Relaxed point defects in Ta3W (Fm-3m)

Each is one defect in a periodic cell, named by the atoms that it adds and removes. Nearby atoms may have rearranged, and its site needn't be the most stable one. Unless it was free, the lattice is the bulk crystal's, which may come from another functional.

Pt in place of one Ta atom (PtTa47W16), relaxed in PBEsol:
64
Lattice="-6.4844 6.4844 -6.4844 6.4844 6.4844 -6.4844 6.4844 -6.4844 -6.4844" pbc="T T T"
Ta 4.864 4.862 -17.827
W 3.246 3.244 -16.209
Ta 6.488 3.244 -16.209
Ta 3.246 6.487 -16.209
Ta 1.628 1.626 -14.592
Ta 4.858 1.62 -14.585
Ta 8.119 1.62 -14.585
Ta 1.622 4.856 -14.585
Ta 4.871 4.869 -14.597
Ta 1.622 8.117 -14.585
Pt 0.003 0.002 -12.968
W 3.239 0.002 -12.967
Ta 6.489 0.002 -12.967
W 9.738 0.002 -12.967
W 0.004 3.237 -12.967
Ta 3.246 3.244 -12.968
W 6.488 3.244 -12.967
Ta 0.004 6.487 -12.967
W 3.246 6.487 -12.968
W 0.004 9.736 -12.967
Ta 1.628 -1.622 -11.343
Ta 4.858 -1.615 -11.35
Ta 8.119 -1.616 -11.349
Ta -1.621 1.627 -11.343
Ta 1.628 1.626 -11.343
Ta 4.858 1.62 -11.35
Ta 8.119 1.62 -11.35
Ta -1.614 4.857 -11.35
Ta 1.622 4.856 -11.35
Ta 4.871 4.869 -11.338
Ta -1.614 8.117 -11.349
Ta 1.622 8.117 -11.35
W 3.246 -3.24 -9.725
Ta 6.488 -3.24 -9.725
W 0.004 0.002 -9.732
Ta 3.246 0.002 -9.725
W 6.488 0.002 -9.725
W -3.238 3.244 -9.725
Ta 0.004 3.244 -9.725
W 3.246 3.244 -9.725
Ta 6.489 3.244 -9.726
Ta -3.238 6.487 -9.725
W 0.004 6.487 -9.725
Ta 3.246 6.487 -9.726
Ta 4.864 -4.857 -8.108
Ta 1.622 -1.615 -8.113
Ta 4.871 -1.628 -8.101
Ta -1.614 1.62 -8.113
Ta 1.622 1.62 -8.113
Ta 4.871 1.632 -8.101
Ta -4.856 4.862 -8.108
Ta -1.626 4.869 -8.101
Ta 1.634 4.869 -8.101
Ta 4.863 4.862 -8.108
Ta 3.246 -3.239 -6.483
Ta 0.004 0.002 -6.483
W 3.246 0.002 -6.483
Ta -3.238 3.245 -6.483
W 0.004 3.244 -6.483
Ta 3.246 3.244 -6.483
Ta 1.622 -1.615 -4.853
Ta -1.614 1.62 -4.853
Ta 1.622 1.62 -4.852
W 0.004 0.002 -3.234

Pt in place of one W atom (PtTa48W15), relaxed in PBEsol:
64
Lattice="-6.4844 6.4844 -6.4844 6.4844 6.4844 -6.4844 6.4844 -6.4844 -6.4844" pbc="T T T"
W 3.246 3.244 -16.21
Ta 6.488 3.244 -16.21
Ta 3.246 6.486 -16.21
Ta 1.627 1.626 -14.585
Ta 4.865 1.625 -14.585
Ta 1.627 4.863 -14.585
Ta 4.865 4.863 -14.585
Ta 0.005 0.003 -12.967
W 3.246 0.003 -12.966
Ta 6.488 0.002 -12.968
W 0.005 3.244 -12.966
Ta 3.247 3.245 -12.97
W 6.487 3.244 -12.966
Ta 0.004 6.486 -12.967
W 3.246 6.485 -12.966
W 0.003 9.729 -12.969
Ta 1.616 1.614 -11.356
Ta 4.877 1.614 -11.356
Ta 1.616 4.875 -11.356
Ta 4.878 4.876 -11.356
Ta 1.627 -1.615 -11.344
Ta 4.865 -1.615 -11.344
Ta -1.614 1.625 -11.344
Ta 8.105 1.625 -11.344
Ta -1.614 4.863 -11.344
Ta 1.627 8.103 -11.344
W 3.246 -3.24 -9.725
Ta 6.488 -3.24 -9.725
W 0.005 0.003 -9.725
Ta 3.247 -0.001 -9.725
W 6.487 0.003 -9.725
W -3.239 3.244 -9.725
Ta 0 3.245 -9.725
Pt 3.247 3.245 -9.725
Ta 6.492 3.245 -9.725
Ta -3.239 6.487 -9.725
W 0.005 6.485 -9.725
Ta 3.247 6.489 -9.725
Ta 1.627 -1.615 -8.106
Ta 4.865 -1.615 -8.106
Ta -1.614 1.625 -8.106
Ta 1.616 1.614 -8.094
Ta 4.878 1.614 -8.094
Ta 8.105 1.625 -8.106
Ta -1.614 4.863 -8.106
Ta 1.615 4.875 -8.094
Ta 4.878 4.876 -8.094
Ta 1.627 8.104 -8.106
Ta 3.246 -3.24 -6.483
Ta 0.004 0.003 -6.484
W 3.246 0.003 -6.484
Ta -3.239 3.244 -6.483
W 0.005 3.244 -6.484
Ta 3.247 3.245 -6.48
W 3.246 6.485 -6.484
Ta 1.621 -1.621 -4.86
Ta -1.619 1.619 -4.86
Ta 1.627 1.626 -4.866
Ta 4.865 1.625 -4.866
Ta 1.627 4.863 -4.866
Ta 4.865 4.864 -4.866
W 0.003 0.001 -3.241
Ta 1.621 -1.621 -1.622
Ta -1.619 1.619 -1.622
